Relaxed point defects in Hg6Si2O7 (C2/m)

Each is one defect in a periodic cell, named by the atoms that it adds and removes. Nearby atoms may have rearranged, and its site needn't be the most stable one. Unless it was free, the lattice is the bulk crystal's, which may come from another functional.

One interstitial Si atom (Hg24O28Si9, charge +2), loosely relaxed in r2SCAN+rVV10:
61
Lattice="-2.2013 7.523 5.5734 -2.2013 -7.523 5.5734 9.6089 0 5.6613" pbc="T T T"
O -0.04 -0.046 0.167
Hg 0.167 -1.991 3.267
Hg 0.062 2.091 3.49
O 2.092 -2.45 4.197
O 1.995 2.464 4.317
O 0.357 -0.004 4.875
Si 2.156 -3.784 5.112
Si 2.336 3.868 5.081
Si 8.082 -0.284 5.25
Hg 2.469 -0.008 5.283
Hg -1.022 -3.731 5.869
Hg 4.943 -0.185 5.896
O 3.521 -3.861 5.979
Si -0.753 -0.018 6.084
Hg -0.562 4.201 6.08
O 1.038 -3.761 6.303
O 7.022 -0.112 6.483
O 1.58 3.994 6.509
O 5.638 2.531 6.859
O -0.629 -5.939 7.04
O 5.495 -2.498 6.963
O -0.64 -1.374 6.977
O -0.624 1.299 7.033
O -0.331 6.492 7.334
Hg 1.31 -1.734 7.833
Hg 1.303 -5.626 7.949
Hg 1.299 1.74 7.87
Hg 7.478 2.037 7.889
Hg 7.407 -2.086 7.951
Hg 3.813 1.924 7.956
Hg 1.594 5.888 8.115
Hg 3.711 -1.728 8.674
Hg -2.015 2.029 8.807
Hg 3.647 -5.93 8.903
Hg -2.103 -1.93 8.934
Hg 3.944 5.575 9.051
O 5.634 -1.293 9.581
O 5.527 -6.629 9.718
O -0.161 -2.361 9.697
O 5.467 1.446 9.704
O -0.107 2.395 9.756
O 5.818 5.784 10.085
O 4.18 -3.727 10.187
Si 5.914 0.016 10.436
O 3.704 3.232 10.394
O -1.944 0.077 10.53
Hg 6.198 -3.582 10.788
O 1.725 -3.669 10.914
Hg 0.144 0.096 10.909
O 7.395 0.027 11.021
Si 4.687 2.085 11.196
Si 3.208 -3.673 11.496
Hg 2.561 -0.377 11.503
O 4.821 0.391 11.664
Hg 6.601 3.436 11.673
Si -2.921 0.149 11.849
Si 2.882 3.673 11.787
O 3.419 -2.328 12.417
O 3.503 2.317 12.519
Hg 5.171 -2.014 13.643
Hg 5.101 1.706 14.36

One interstitial Si atom (Hg24O28Si9, charge +4), loosely relaxed in r2SCAN+rVV10:
61
Lattice="-2.2013 7.523 5.5734 -2.2013 -7.523 5.5734 9.6089 0 5.6613" pbc="T T T"
Hg -0.09 -1.771 3.322
Hg -0.049 2.062 3.401
O 1.954 -2.137 4.015
O 1.812 2.435 4.349
Si 2.21 -3.555 4.747
O 0.267 -0.043 4.972
Si 8.116 0.135 4.958
Hg 2.411 0.075 5.306
Si 2.041 3.676 5.358
Hg -1.01 -3.746 5.724
O 3.606 3.777 5.682
O -2.254 -0.159 5.808
Hg 4.916 -0.042 5.821
O 1.149 -3.827 5.947
Hg -1.503 4.824 6.089
O 7.041 0.032 6.212
Si -0.715 -0.182 6.255
O 1.209 3.35 6.799
O 5.309 -2.429 7.041
O 5.305 2.335 7.006
O -0.451 6.481 6.992
O -0.619 -5.899 7.1
O -0.47 -1.494 7.182
O -0.469 1.205 7.159
Hg 1.505 -2.165 7.737
Hg 7.264 -2.006 7.821
Hg 7.396 1.734 7.765
Si 0.61 2.228 7.786
Hg 1.332 -5.605 7.943
Hg 1.45 6.056 8.022
Hg 2.312 0.583 8.517
Hg 3.721 -5.688 8.811
Hg 4.318 2.823 8.801
Hg 3.874 6.001 8.827
Hg 3.804 -1.907 8.906
Hg -2.508 1.711 8.878
Hg -2.193 -2.102 8.965
O -0.107 2.81 9.114
O 5.804 6.324 9.622
O 5.658 -6.024 9.673
O 5.684 -1.433 9.804
O 5.809 1.224 9.858
O 3.964 -3.785 10.439
O -0.622 -2.403 10.383
O -1.803 0.372 10.489
O 4.105 3.94 10.49
Si 5.888 -0.139 10.763
Hg 6.858 2.816 10.84
Hg 6.101 -3.768 10.904
Hg 0.255 -0.125 10.94
O 1.493 3.87 10.893
O 7.417 -7.321 11.153
Hg 2.749 -0.08 11.529
Si 2.93 3.81 11.619
Si 2.944 -3.768 11.706
Si -2.918 0.333 11.703
O 4.812 -0.076 11.995
O 3.031 2.4 12.427
O 3.202 -2.501 12.683
Hg 4.935 2.138 13.309
Hg 5.139 -2.043 13.525

One interstitial Si atom (Hg24O28Si9, charge -2), loosely relaxed in r2SCAN+rVV10:
61
Lattice="-2.2013 7.523 5.5734 -2.2013 -7.523 5.5734 9.6089 0 5.6613" pbc="T T T"
Hg 0.147 -2.75 3.052
Hg 0.005 2.007 3.232
O 1.936 2.398 4.127
O 2.022 -2.427 4.27
Si 8.059 -0.132 4.942
O 0.225 0.054 4.912
Si 2.223 3.734 5.025
Si 2.228 -3.715 5.247
Hg 2.321 -0.112 5.276
O 9.514 -0.061 5.665
Hg -0.827 3.674 5.691
Hg 4.829 0.047 5.768
O 3.646 -3.417 5.983
Hg -1.056 -3.798 6.05
O 6.911 0.033 6.078
Si -0.74 0.024 6.223
O 1.392 3.721 6.416
O 1.156 -3.767 6.485
O 5.352 2.428 6.957
O -0.572 6.083 7.04
O -0.581 -6.283 7.094
O 5.784 -2.646 7.139
O -0.528 -1.326 7.103
O -0.506 1.344 7.153
Hg 7.289 2.2 7.824
Si 7.235 -3.03 7.896
Hg 1.458 1.738 7.944
Hg 1.357 -5.785 7.961
Hg 1.388 -1.827 7.971
Hg 1.362 5.726 7.951
Hg 7.951 -0.54 8.365
Hg 3.793 -5.767 8.75
Hg -2.2 -1.995 8.805
Hg 3.768 5.671 8.85
Hg 3.771 -1.705 8.876
Hg 3.833 1.778 8.893
Hg -2.026 1.929 9.001
O 5.735 -6.405 9.486
O -0.277 -2.44 9.723
O 5.659 -1.149 9.691
O 5.742 5.962 9.74
O 5.744 1.53 9.908
O 0.013 2.407 9.992
Hg 6.414 -3.722 10.18
O 3.786 3.738 10.301
O 4.15 -3.818 10.363
O -1.941 -0.059 10.481
Si 5.862 0.105 10.693
O 1.609 -3.788 10.867
Hg 0.167 -0.091 10.932
Hg 6.107 3.699 11.271
Hg 2.663 -0.012 11.448
O 7.329 0.027 11.372
Si 3.058 -3.774 11.564
Si -2.991 -0.084 11.747
Si 2.984 3.677 11.694
O 4.772 -0.028 11.907
O 3.174 -2.429 12.477
O 3.114 2.27 12.468
Hg 5.09 -2.079 13.419
Hg 5.228 1.649 13.509

One interstitial Si atom (Hg24O28Si9, charge +3, atomic moments summing to 0.7 μB), loosely relaxed in r2SCAN+rVV10:
61
Lattice="-2.2013 7.523 5.5734 -2.2013 -7.523 5.5734 9.6089 0 5.6613" pbc="T T T"
Hg -0.082 -1.765 3.322
Hg -0.004 2.026 3.408
O 1.961 -2.148 3.995
O 1.876 2.389 4.349
Si 2.251 -3.569 4.705
O 0.284 -0.06 4.999
Si 8.125 0.173 5.009
Hg 2.44 0.061 5.328
Si 2.055 3.62 5.384
O -2.179 -7.273 5.535
Hg -1.003 -3.756 5.714
O -2.262 -0.231 5.76
O 3.606 3.75 5.765
O 1.191 -3.85 5.915
Hg 4.946 0.086 5.881
Hg -1.5 4.851 6.085
Si -0.744 -0.189 6.249
O 7.07 0.107 6.273
O 1.185 3.272 6.788
O 5.335 -2.38 6.975
O -0.412 6.491 6.99
O -0.551 -5.887 7.085
O -0.623 1.247 7.098
O 5.412 2.437 7.089
O -0.499 -1.484 7.197
Hg 1.512 -2.249 7.632
Hg 7.269 -1.938 7.806
Hg 7.391 1.942 7.834
Si 0.556 2.145 7.758
Hg 1.386 -5.629 7.949
Hg 1.498 6.043 8.018
Hg 2.139 0.38 8.462
Hg 3.756 -5.667 8.851
Hg 3.801 -1.926 8.866
Hg -2.531 1.71 8.878
Hg 3.946 2.315 8.912
Hg 3.892 5.862 8.921
Hg -2.193 -2.126 8.952
O -0.108 2.784 9.098
O 5.684 -5.991 9.703
O 5.823 6.353 9.691
O 5.676 -1.404 9.764
O 5.86 1.256 9.849
O -0.635 -2.471 10.391
O 4.19 3.897 10.435
O 3.947 -3.714 10.479
O -1.807 0.353 10.46
Si 5.89 -0.121 10.733
Hg 6.718 2.954 10.824
O 1.551 3.902 10.818
Hg 6.087 -3.696 10.918
Hg 0.263 -0.209 10.885
Hg 2.753 -0.051 11.487
Si 2.997 3.849 11.555
Si -2.887 0.338 11.701
Si 2.954 -3.722 11.786
O 4.821 -0.029 11.967
O 3.031 2.456 12.413
O 3.171 -2.382 12.679
Hg 4.924 2.182 13.307
Hg 5.115 -1.974 13.539

One interstitial Si atom (Hg24O28Si9, charge -1, atomic moments summing to 0.7 μB), loosely relaxed in r2SCAN+rVV10:
61
Lattice="-2.2013 7.523 5.5734 -2.2013 -7.523 5.5734 9.6089 0 5.6613" pbc="T T T"
Hg 0.157 -2.764 3.012
Hg 0.019 2.042 3.233
O 1.95 2.398 4.108
O 2.052 -2.42 4.217
O 0.25 0.058 4.895
Si 8.055 -0.097 4.953
Si 2.19 3.736 5.011
Si 2.275 -3.706 5.19
Hg 2.341 -0.097 5.271
O 9.515 -0.052 5.661
Hg 4.837 0.038 5.789
Hg -0.898 3.666 5.802
Hg -0.935 -3.79 5.889
O 3.697 -3.403 5.921
O 6.919 0.039 6.106
Si -0.733 0.003 6.192
O 1.256 3.722 6.348
O 1.187 -3.747 6.427
O -0.588 -6.217 7.043
O -0.528 -1.368 7.047
O 5.375 2.431 6.989
O -0.51 1.313 7.143
O -0.564 6.133 7.05
O 5.808 -2.712 7.221
Hg 1.359 -5.786 7.925
Hg 1.395 -1.797 7.939
Hg 1.442 1.752 7.943
Hg 7.302 2.208 7.853
Hg 1.376 5.736 7.933
Si 7.189 -3.111 8.062
Hg 7.953 -0.584 8.38
Hg 3.774 -5.809 8.756
Hg -2.172 -1.992 8.802
Hg 3.771 5.669 8.836
Hg 3.763 -1.694 8.874
Hg 3.819 1.769 8.871
Hg -2.022 1.927 8.982
O 5.728 -6.346 9.523
O -0.263 -2.439 9.699
O 5.653 -1.241 9.736
O 5.728 6.011 9.724
O 5.729 1.452 9.844
O 0.047 2.412 9.951
O 4.07 -3.813 10.356
O 3.905 3.74 10.38
Hg 6.264 -3.752 10.541
O -1.934 -0.046 10.467
Si 5.862 0.061 10.684
Hg 0.174 -0.077 10.896
O 1.543 -3.783 10.999
Hg 6.098 3.735 11.116
O 7.34 0.022 11.338
Hg 2.678 -0.043 11.446
Si 3.029 -3.768 11.611
Si -2.986 -0.049 11.73
Si 3.01 3.656 11.727
O 4.786 -0.021 11.916
O 3.197 -2.422 12.51
O 3.075 2.229 12.461
Hg 5.098 -2.034 13.444
Hg 5.202 1.713 13.475

One interstitial O atom (Hg24O29Si8, charge +2), loosely relaxed in r2SCAN+rVV10:
61
Lattice="-2.2013 7.523 5.5734 -2.2013 -7.523 5.5734 9.6089 0 5.6613" pbc="T T T"
O -0.012 -0.017 0.038
Hg 0.094 -1.784 3.26
Hg 0.058 2.036 3.298
O 2.017 -2.433 4.078
O 1.955 2.393 4.194
O 0.306 -0.083 4.834
Si 2.155 -3.77 4.999
Si 8.118 -0.142 5.087
Si 2.213 3.753 5.056
Hg 2.458 -0.017 5.294
O -2.214 0.015 5.605
O 3.591 -3.769 5.716
Hg -1.006 -3.761 5.766
Hg 4.924 0.048 5.874
Si -0.707 -0.094 6.147
O 1.062 -3.756 6.228
O 7.05 0.007 6.328
O 1.312 3.768 6.428
Hg -0.717 3.779 6.562
O -0.559 -6.041 6.99
O -0.563 -1.464 7.004
O 5.432 2.424 7.042
O 5.367 -2.398 7.066
O -0.419 1.218 7.071
O -0.427 6.33 7.109
O -2.632 3.803 7.432
Hg 1.378 -5.64 7.901
Hg 1.371 -1.877 7.91
Hg 7.335 2.027 7.934
Hg 7.237 -1.773 7.976
Hg 1.502 1.595 7.992
Hg 1.5 5.938 8.013
Hg 3.762 -5.783 8.797
Hg 3.757 -1.752 8.803
Hg -2.1 1.783 8.819
Hg -2.148 -2.041 8.867
Hg 3.852 1.824 8.89
Hg 3.857 5.692 8.904
O 5.691 -6.461 9.587
O 5.688 -1.073 9.597
O -0.247 -2.428 9.741
O -0.187 2.402 9.67
O 5.79 1.608 9.929
O 5.79 5.906 9.944
O 4.072 -3.764 10.416
O -1.896 0.058 10.416
O 3.881 3.753 10.44
Si 5.915 0.141 10.66
Hg 6.142 -3.758 10.816
Hg 0.245 0.01 10.868
O 1.549 -3.767 11.095
Hg 5.946 3.749 11.126
Hg 2.725 -0.049 11.454
Si 3.038 -3.759 11.696
Si -2.907 0.098 11.726
Si 2.915 3.766 11.774
O 4.847 0.006 11.899
O 3.226 -2.408 12.601
O 3.175 2.435 12.675
Hg 5.126 -2.013 13.504
Hg 5.053 1.796 13.551

One interstitial O atom (Hg24O29Si8, charge -2), loosely relaxed in r2SCAN+rVV10:
61
Lattice="-2.2013 7.523 5.5734 -2.2013 -7.523 5.5734 9.6089 0 5.6613" pbc="T T T"
Hg 0.03 -2.014 3.235
Hg 0.042 2.062 3.254
O 1.975 -2.422 4.107
O 1.977 2.444 4.154
O 0.324 0.018 4.848
Si 8.139 0.038 4.983
Si 2.185 -3.723 5.065
Si 2.186 3.776 5.07
Hg 2.443 0.031 5.343
O 3.683 -3.655 5.647
O 3.683 3.718 5.654
Hg -0.974 -3.749 5.889
Hg -0.974 3.836 5.888
Hg 4.916 0.034 6.04
Si -0.734 0.041 6.11
O 7.072 0.041 6.208
O 1.148 -3.692 6.335
O 1.148 3.796 6.339
O -0.495 -6.129 7.02
O -0.49 -1.283 7.038
O -0.482 1.391 7.002
O -0.506 6.24 7.059
O 5.269 -2.279 7.228
O 5.277 2.361 7.241
Hg 1.42 -5.702 7.929
Hg 1.449 -1.708 7.941
Hg 1.449 1.797 7.928
Hg 1.419 5.798 7.95
Hg 7.222 -1.752 8.138
Hg 7.232 1.825 8.129
Hg 3.827 -5.726 8.821
Hg -2.105 -1.99 8.829
Hg -2.102 2.03 8.841
Hg 3.822 5.807 8.828
O 6.036 0.042 8.859
Hg 3.726 -1.822 9.126
Hg 3.727 1.892 9.12
O 5.781 -6.153 9.633
O 5.782 6.225 9.64
O -0.178 -2.397 9.751
O -0.184 2.421 9.79
O 5.394 -1.623 10.436
O -1.81 0.016 10.457
O 5.38 1.692 10.451
O 4.011 -4.028 10.583
Si 5.829 0.037 10.581
O 4.01 4.102 10.577
Hg 0.313 0.028 10.919
Hg 6.143 -3.854 11.005
Hg 6.143 3.928 11.001
O -4.376 0.042 11.094
O 7.357 0.039 11.227
Hg 2.796 0.032 11.616
Si -2.88 0.042 11.699
Si 2.979 -3.868 11.839
Si 2.978 3.944 11.834
O 4.857 0.031 12.137
O 3.221 -2.488 12.656
O 3.226 2.572 12.661
Hg 5.207 -1.926 13.406
Hg 5.207 1.999 13.406

One interstitial O atom (Hg24O29Si8, charge -4), loosely relaxed in r2SCAN+rVV10:
61
Lattice="-2.2013 7.523 5.5734 -2.2013 -7.523 5.5734 9.6089 0 5.6613" pbc="T T T"
Hg 0.028 -2.069 3.149
Hg 0.148 1.947 3.398
O 1.983 -2.567 3.952
O 2.087 2.373 4.266
O 0.107 -0.144 4.672
Si 8.125 0.026 5.141
Si 2.254 3.785 5.06
Hg 2.42 -0.419 5.622
Hg 4.997 0.423 5.567
Hg -0.956 -3.924 5.724
O -2.284 0.124 5.835
O 3.709 3.843 5.766
Hg -0.94 3.786 5.851
O 1.116 -3.968 6.038
Si -0.704 -0.034 6.066
O 1.164 3.844 6.293
O 7.308 0.138 6.532
O -0.367 1.344 6.872
O -0.75 -6.132 6.959
O 5.33 -2.375 6.954
O -0.552 -1.36 7.005
O -0.548 6.227 6.982
O 5.449 2.568 7.252
Hg 1.559 1.756 7.746
Hg 1.383 -2.096 7.761
Hg 7.278 -1.946 7.816
Hg 1.38 5.86 7.92
Hg 1.359 -5.881 8.019
Hg 7.403 2.068 8.053
O 2.57 -3.79 8.416
Hg -2.065 1.837 8.679
Hg 3.857 -1.639 8.761
Hg -2.084 -1.884 8.871
Hg 3.842 1.675 8.862
Hg 3.847 -5.417 9.027
Hg 3.668 5.762 9.035
O -0.091 2.278 9.514
O -0.149 -2.445 9.675
O 5.768 -6.175 9.771
O 5.964 -1.378 9.816
O 5.769 1.307 9.803
O 5.593 6.166 9.913
O -1.805 0.072 10.443
Si 0.015 3.623 10.42
O 4.056 3.679 10.498
O 4.1 -3.546 10.737
Si 5.935 -0.031 10.718
Hg 6.165 3.739 10.94
Hg 2.748 -0.353 11.029
O 1.507 3.68 11.035
Hg 6.174 -3.586 11.056
Hg 0.271 0.355 11.335
Si -2.917 0.04 11.637
Si 2.967 3.738 11.729
Si 3.007 -3.621 11.935
O 4.823 -0.067 11.911
O 3.169 2.448 12.691
O 3.121 -2.278 12.844
Hg 5.105 1.882 13.493
Hg 5.093 -1.835 13.677
O 5.301 -0.123 16.523

One interstitial O atom (Hg24O29Si8, charge +1, atomic moments summing to 0.8 μB), loosely relaxed in r2SCAN+rVV10:
61
Lattice="-2.2013 7.523 5.5734 -2.2013 -7.523 5.5734 9.6089 0 5.6613" pbc="T T T"
Hg 0.048 -1.866 3.258
Hg 0.056 2.013 3.31
O 1.975 -2.438 4.097
O 1.972 2.398 4.18
O 0.322 -0.018 4.89
Si 2.132 -3.77 5.017
Si 2.287 3.755 5.021
Si 8.092 -0.089 5.106
Hg 2.439 0.012 5.327
O 3.579 -3.764 5.71
O 9.59 -0.016 5.687
Hg -0.989 -3.752 5.8
Hg 4.929 0.012 5.894
Si -0.716 -0.072 6.165
O 1.073 -3.748 6.27
O 7.04 -0.001 6.364
Hg -0.52 3.781 6.399
O 1.488 3.772 6.45
O -0.564 -6.04 6.984
O 5.376 -2.402 7.046
O -0.565 -1.453 7.01
O 5.434 2.429 7.039
O -2.444 3.78 6.969
O -0.47 1.215 7.135
O -0.478 6.346 7.177
Hg 1.376 -5.659 7.883
Hg 1.376 -1.848 7.897
Hg 7.247 -1.843 8.023
Hg 1.438 1.562 8.045
Hg 7.33 2.01 7.963
Hg 1.438 5.978 8.068
Hg 3.742 -5.76 8.826
Hg 3.741 -1.771 8.835
Hg 3.85 1.746 8.848
Hg -2.138 1.857 8.834
Hg -2.152 -2.019 8.876
Hg 3.851 5.768 8.861
O 5.648 -6.35 9.678
O -0.229 -2.429 9.727
O 5.651 -1.192 9.693
O -0.224 2.395 9.708
O 5.748 1.499 9.864
O 5.748 6.01 9.879
O 4.123 -3.766 10.42
O 3.835 3.751 10.384
O -1.878 -0.012 10.474
Si 5.89 0.084 10.679
Hg 6.173 -3.757 10.846
Hg 0.238 -0.016 10.903
O 1.641 -3.767 10.973
Hg 5.808 3.751 11.097
O 7.39 0.016 11.256
Hg 2.724 -0.011 11.47
Si 3.078 -3.759 11.686
Si -2.919 0.083 11.744
Si 2.904 3.765 11.759
O 4.836 0.013 11.935
O 3.23 -2.41 12.595
O 3.176 2.43 12.647
Hg 5.126 -1.999 13.532
Hg 5.047 1.854 13.602

One interstitial O atom (Hg24O29Si8, charge -1, atomic moments summing to 0.9 μB), loosely relaxed in r2SCAN+rVV10:
61
Lattice="-2.2013 7.523 5.5734 -2.2013 -7.523 5.5734 9.6089 0 5.6613" pbc="T T T"
Hg 0.033 -1.964 3.267
Hg 0.04 2.02 3.28
O 1.964 -2.413 4.123
O 1.967 2.442 4.161
O 0.326 0.02 4.871
Si 8.13 0.039 4.994
Si 2.177 -3.718 5.077
Si 2.179 3.773 5.08
Hg 2.442 0.032 5.344
O 3.676 -3.646 5.664
O 3.677 3.711 5.669
Hg -0.974 -3.754 5.901
Hg -0.974 3.834 5.901
Hg 4.922 0.038 5.969
Si -0.724 0.04 6.141
O 7.065 0.045 6.229
O 1.138 -3.694 6.347
O 1.139 3.789 6.349
O -0.51 -6.134 7.036
O -0.486 1.392 7.028
O -0.49 -1.29 7.06
O -0.522 6.233 7.064
O 5.294 -2.281 7.22
O 5.302 2.367 7.235
Hg 1.411 -5.706 7.935
Hg 1.432 -1.72 7.949
Hg 1.43 1.806 7.938
Hg 1.403 5.795 7.95
Hg 7.259 -1.839 8.046
Hg 7.27 1.917 8.052
Hg 3.809 -5.731 8.813
Hg -2.1 -1.979 8.845
Hg 3.808 5.807 8.824
O 6.102 0.042 8.907
Hg -2.1 2.026 8.855
Hg 3.714 -1.853 9.104
Hg 3.712 1.923 9.096
O 5.762 -6.154 9.644
O 5.761 6.224 9.655
O -0.182 -2.395 9.766
O -0.187 2.426 9.8
O 5.456 -1.603 10.336
O 5.45 1.671 10.338
O -1.821 0.02 10.465
O 4.015 -4 10.575
Si 5.859 0.033 10.618
O 4.015 4.068 10.569
Hg 0.296 0.028 10.93
Hg 6.144 -3.885 11
Hg 6.144 3.961 10.998
O 7.368 0.036 11.265
Hg 2.776 0.03 11.581
Si -2.891 0.04 11.709
Si 2.979 -3.856 11.833
Si 2.978 3.933 11.828
O 4.859 0.037 12.065
O 3.224 -2.472 12.648
O 3.23 2.558 12.656
Hg 5.18 -1.946 13.445
Hg 5.185 2.025 13.448
O 5.222 0.04 16.762

Hg in place of one Si atom (Hg25O28Si7, charge +2), loosely relaxed in r2SCAN+rVV10:
60
Lattice="-2.2013 7.523 5.5734 -2.2013 -7.523 5.5734 9.6089 0 5.6613" pbc="T T T"
Hg 1.231 0.253 0.962
Hg 0.248 -1.878 3.514
Hg 0.019 2.01 3.527
O 2.305 -2.077 4.324
O 2.009 2.276 4.289
Si 8.018 -0.115 4.948
Si 2.338 -3.544 5.033
O 0.426 0.004 5.006
Si 2.196 3.674 5.122
Hg 2.642 0.138 5.442
Hg -0.959 -3.545 5.473
O -2.154 0 5.507
O 3.682 3.667 5.745
O 3.705 -3.796 5.86
O 1.108 -3.554 6.12
Hg 5.153 -0.08 6.063
Hg -1.052 3.678 6.051
Si -0.704 -0.055 6.195
O 1.088 3.706 6.337
O 7.459 -0.157 6.504
O -1.034 -5.184 6.911
O -0.599 -1.452 7.026
O 5.511 2.334 7.04
O -0.551 1.267 7.146
O 5.531 -2.432 7.194
O -0.779 5.831 7.207
Hg 1.069 -5.367 7.653
Hg 1.388 5.681 7.837
Hg 1.358 -1.799 7.929
Hg 1.439 1.83 7.958
Hg 7.358 1.989 8.025
Hg 7.406 -1.924 8.139
Hg 3.284 -5.928 8.704
Hg 3.773 5.619 8.807
Hg 3.73 -1.735 8.872
Hg 3.808 1.749 8.873
Hg -2.107 -2.006 8.957
Hg -1.933 1.665 8.966
O -0.108 2.832 9.482
O 5.006 -6.478 9.724
O -0.163 -2.547 9.738
O 5.653 -1.318 9.838
O 5.7 1.365 9.821
O 5.691 5.946 9.813
O -1.636 -0.036 10.271
O 3.96 -3.807 10.376
O 3.987 3.711 10.533
Hg 6.063 -3.741 10.591
Si 5.908 0.031 10.736
Hg 0.376 -0.075 10.866
Hg 6.066 3.666 11.051
Hg 2.822 -0.004 11.589
Si 3.034 -3.835 11.742
Si 3.061 3.739 11.881
O 4.955 0.038 12.074
O 3.28 -2.496 12.639
O 3.318 2.412 12.803
Hg 5.159 -2.139 13.593
Hg 4.863 1.567 14.002
O 5.16 0.452 15.879

Hg in place of one Si atom (Hg25O28Si7, charge -2), loosely relaxed in r2SCAN+rVV10:
60
Lattice="-2.2013 7.523 5.5734 -2.2013 -7.523 5.5734 9.6089 0 5.6613" pbc="T T T"
Hg 0.195 -1.843 2.918
Hg 0.193 1.847 2.941
O 2.088 -2.211 4.167
O 2.085 2.197 4.189
O 0.194 -0.009 4.751
Si 2.254 -3.595 4.983
Si 2.251 3.591 4.989
Hg 2.282 -0.011 5.303
Si 7.944 0.002 5.351
Hg -0.863 -3.819 5.873
Hg -0.874 3.826 5.864
Hg 4.705 0 6.035
Si -0.72 0.002 6.101
O 1.259 -3.635 6.273
O 9.219 0.01 6.336
O 1.251 3.648 6.276
O 6.751 0.019 6.476
O -0.373 -5.879 6.977
O -0.46 -1.346 6.976
O -0.46 1.362 6.957
O -0.363 5.891 6.968
O 5.336 -2.461 7.212
O 5.334 2.494 7.249
Hg 1.495 -5.762 7.863
Hg 1.43 -1.8 7.911
Hg 1.433 1.798 7.898
Hg 1.5 5.767 7.863
Hg 7.282 -1.989 8.107
Hg 7.284 2.004 8.129
Hg -2.074 -2.147 8.671
Hg -2.063 2.147 8.676
Hg 3.776 -5.804 8.997
Hg 3.728 -1.823 9.008
Hg 3.723 1.802 8.993
Hg 3.774 5.796 9.01
O -0.193 -2.674 9.558
O -1.41 -0.005 9.579
O -0.185 2.654 9.57
O 5.695 -6.208 9.939
O 5.633 -1.359 9.912
O 5.631 1.324 9.886
O 5.691 6.19 9.969
O 4.096 -3.792 10.616
Hg 0.383 0.002 10.621
O 4.101 3.772 10.604
Si 5.827 -0.007 10.796
Hg -2.976 0.007 10.904
Hg 6.227 -3.792 10.983
Hg 6.235 3.783 10.978
O 1.554 -3.758 11.139
O 1.559 3.759 11.129
O 7.329 -0.003 11.361
Hg 2.708 0.007 11.645
Si 3.005 -3.746 11.838
Si 3.01 3.758 11.827
O 4.823 0.007 12.093
O 3.167 -2.369 12.704
O 3.161 2.396 12.717
Hg 5.095 -2.027 13.618
Hg 5.083 2.039 13.623

Hg in place of one Si atom (Hg25O28Si7, charge -4), loosely relaxed in r2SCAN+rVV10:
60
Lattice="-2.2013 7.523 5.5734 -2.2013 -7.523 5.5734 9.6089 0 5.6613" pbc="T T T"
Hg 1.403 -0.161 1.153
Hg 0.17 1.455 3.251
Hg 0.121 -1.793 3.532
O 2.302 1.989 4.148
O 2.166 -2.083 4.324
Si 8.139 0.004 4.917
Si 2.174 3.415 4.898
Si 2.189 -3.476 5.162
O 0.506 0.06 5.342
O -2.093 0.068 5.431
Hg 2.671 0.032 5.592
Hg -1.111 3.471 5.701
O 3.545 3.783 5.678
O 3.655 -3.649 5.817
Hg -1.083 -3.465 5.943
Hg 5.206 0.046 6.027
O 1.036 3.342 6.063
O 1.136 -3.356 6.396
O 7.334 -0.02 6.357
Si -0.76 0.085 6.363
O -0.466 -5.585 6.702
O 5.476 -2.35 7.121
O 5.299 2.449 7.076
O -0.712 5.271 7.109
O -0.707 -1.248 7.282
O -0.788 1.432 7.267
Hg 1.424 -5.564 7.629
Hg 1.303 5.345 7.712
Hg 7.426 -2.031 8.042
Hg 7.421 2.331 8.042
Hg 1.289 -1.719 8.138
Hg 1.197 1.893 8.09
Hg 3.614 5.807 8.686
Hg 3.704 -5.791 8.766
Hg 3.696 1.767 8.777
Hg 3.759 -1.703 8.926
Hg -2.248 -1.852 9.093
O -0.293 -2.913 9.426
Hg -2.312 1.712 9.397
O 5.456 6.239 9.59
O 5.567 -6.118 9.719
O 5.62 1.288 9.729
O -0.283 2.753 9.812
O 5.706 -1.374 9.857
O -1.415 -0.134 10.344
O 3.837 -3.808 10.375
O 3.875 3.849 10.394
Si 5.95 0.01 10.685
Hg 6.009 3.731 10.76
Hg 0.538 0.025 10.891
Hg 5.991 -3.819 11.031
Hg 2.981 0.105 11.6
Si 2.886 -3.765 11.705
Si 3.009 3.854 11.777
O 5.072 0.051 12.064
O 3.138 -2.389 12.534
O 3.283 2.508 12.638
Hg 5.053 -2.139 13.601
Hg 5.196 2.257 13.675
O 5.311 -0.099 16.15

Hg in place of one Si atom (Hg25O28Si7, charge -1, atomic moments summing to 0.8 μB), loosely relaxed in r2SCAN+rVV10:
60
Lattice="-2.2013 7.523 5.5734 -2.2013 -7.523 5.5734 9.6089 0 5.6613" pbc="T T T"
Hg 0.184 -1.874 3.024
Hg 0.186 1.867 3.039
O 2.076 -2.23 4.179
O 2.08 2.206 4.207
O 0.183 -0.007 4.738
Si 2.256 -3.621 4.992
Si 2.259 3.611 4.995
Hg 2.281 -0.016 5.313
Si 7.932 0.002 5.365
Hg -0.855 3.812 5.849
Hg -0.858 -3.808 5.859
Hg 4.702 -0.005 6.043
Si -0.72 0.001 6.105
O 1.255 -3.656 6.28
O 1.257 3.666 6.282
O 9.2 0.01 6.366
O 6.745 0.021 6.504
O -0.445 1.366 6.949
O -0.42 -5.871 7.003
O -0.442 -1.349 6.967
O -0.417 5.877 6.982
O 5.366 -2.467 7.205
O 5.368 2.508 7.244
Hg 1.476 -5.743 7.869
Hg 1.446 -1.801 7.916
Hg 1.445 1.8 7.902
Hg 1.476 5.74 7.862
Hg 7.294 -1.96 8.092
Hg 7.3 1.972 8.109
Hg -2.06 -2.146 8.654
Hg -2.062 2.144 8.656
Hg 3.774 -5.802 8.989
Hg 3.751 -1.823 8.992
Hg 3.755 1.809 8.976
Hg 3.769 5.797 8.998
O -0.186 -2.664 9.553
O -1.46 -0.004 9.585
O -0.186 2.636 9.572
O 5.666 -1.357 9.886
O 5.669 1.328 9.86
O 5.688 -6.207 9.954
O 5.678 6.189 9.984
O 4.104 -3.781 10.602
Hg 0.36 0.006 10.609
O 4.105 3.763 10.594
Si 5.841 -0.006 10.777
Hg -3.007 0.01 10.921
Hg 6.228 -3.787 10.969
Hg 6.228 3.777 10.958
O 1.563 -3.76 11.139
O 1.563 3.763 11.133
O 7.33 -0.002 11.374
Hg 2.692 0.011 11.608
Si 3.018 -3.733 11.83
Si 3.018 3.749 11.823
O 4.814 0.011 12.055
O 3.159 -2.352 12.695
O 3.161 2.388 12.717
Hg 5.088 -2.008 13.589
Hg 5.091 2.026 13.6
